Relaxed surfaces of BrK2 (P63/mmc)

Miller indices refer to the conventional cell with roughly a = 4.5 Å, c = 16.3 Å. A slab's termination, or an adsorbate's site, needn't be the most stable one. Unless it was free, the lattice is the bulk crystal's, which may come from another functional.

A (0001) slab (2 Br and 4 K atoms), relaxed in r2SCAN+rVV10:
6
Lattice="4.5002 0 0 -2.2501 3.8973 0 0 0 27.8238" pbc="T T F"
K 2.25 1.299 7.775
Br 0 2.598 9.797
K 2.25 1.299 11.887
K 0 2.598 15.937
Br 2.25 1.299 18.026
K 0 2.598 20.049

A (10-15) slab (10 Br and 20 K atoms), relaxed in r2SCAN+rVV10:
30
Lattice="4.5002 0 0 2.2501 25.4359 0 0 0 26.6252" pbc="T T F"
K 4.5 0.145 7.475
Br 2.25 2.287 8.331
Br 2.25 14.293 8.321
K 2.25 5.589 8.459
K 2.25 11.138 8.625
K 4.5 16.512 8.632
K 4.5 22.018 9.681
Br 2.25 24.384 10.482
K 4.5 2.388 10.788
Br 4.5 11.506 10.975
K 4.5 8.271 11.369
K 2.25 13.925 11.526
K 2.25 18.885 12.332
Br 4.5 21.294 12.893
K 4.5 24.624 12.898
K 2.25 5.347 13.728
Br 2.25 8.678 13.732
K 4.5 11.086 14.293
K 4.5 16.047 15.1
K 2.25 21.701 15.256
Br 2.25 18.465 15.65
K 4.5 2.148 15.837
Br 4.5 5.588 16.143
K 2.25 7.953 16.944
K 2.25 13.46 17.993
K 4.5 18.833 18
K 4.5 24.383 18.167
Br 2.25 2.249 18.294
Br 4.5 15.679 18.304
K 4.5 4.391 19.15

A (10-13) slab (10 Br and 20 K atoms), relaxed in r2SCAN+rVV10:
30
Lattice="4.5002 0 0 2.2501 20.0988 0 0 0 29.5594" pbc="T T F"
K 4.5 3.453 8
K 4.5 13.077 8.126
Br 2.25 10.857 8.239
K 4.5 18.037 8.619
Br 4.5 0.278 8.765
K 2.25 7.775 8.952
K 2.25 1.164 11.028
Br 4.5 8.471 11.269
K 2.25 10.916 11.446
K 2.25 15.684 11.781
Br 4.5 18.093 11.922
K 4.5 5.333 12.212
K 2.25 19.002 14.171
Br 2.25 6.228 14.465
K 4.5 8.646 14.575
K 4.5 13.414 14.984
Br 2.25 15.832 15.095
K 2.25 3.058 15.388
K 4.5 16.727 17.348
Br 4.5 3.967 17.637
K 2.25 6.377 17.779
K 2.25 11.144 18.113
Br 4.5 13.589 18.291
K 4.5 0.798 18.531
K 2.25 14.286 20.607
Br 2.25 1.684 20.794
K 4.5 4.023 20.94
Br 2.25 11.203 21.32
K 4.5 8.983 21.434
K 4.5 18.608 21.559

A (10-12) slab (8 Br and 16 K atoms), relaxed in r2SCAN+rVV10 with the first 9 atoms held:
24
Lattice="4.5002 0 0 0 18.1112 0 0 0 28.7516" pbc="T T F"
K 0 6.985 11.883
Br 2.25 17.887 12.763
K 0 15.482 13.056
K 0 10.677 13.643
Br 2.25 8.272 13.936
K 0 1.062 14.816
K 2.25 5.308 15.401
Br 0 16.209 16.281
K 2.25 13.804 16.574
K 0 4.383 7.912
K 2.25 8.372 8.439
Br 0 1.435 9.262
K 2.25 17.219 9.527
K 2.25 12.473 10.199
Br 0 9.972 10.254
K 2.25 2.745 11.329
K 2.25 9.015 17.154
Br 0 6.65 17.385
K 2.25 17.372 18.374
K 0 3.796 19.129
Br 2.25 14.512 19.705
K 0 12.367 20.209
K 0 7.456 20.653
Br 2.25 5.268 20.839
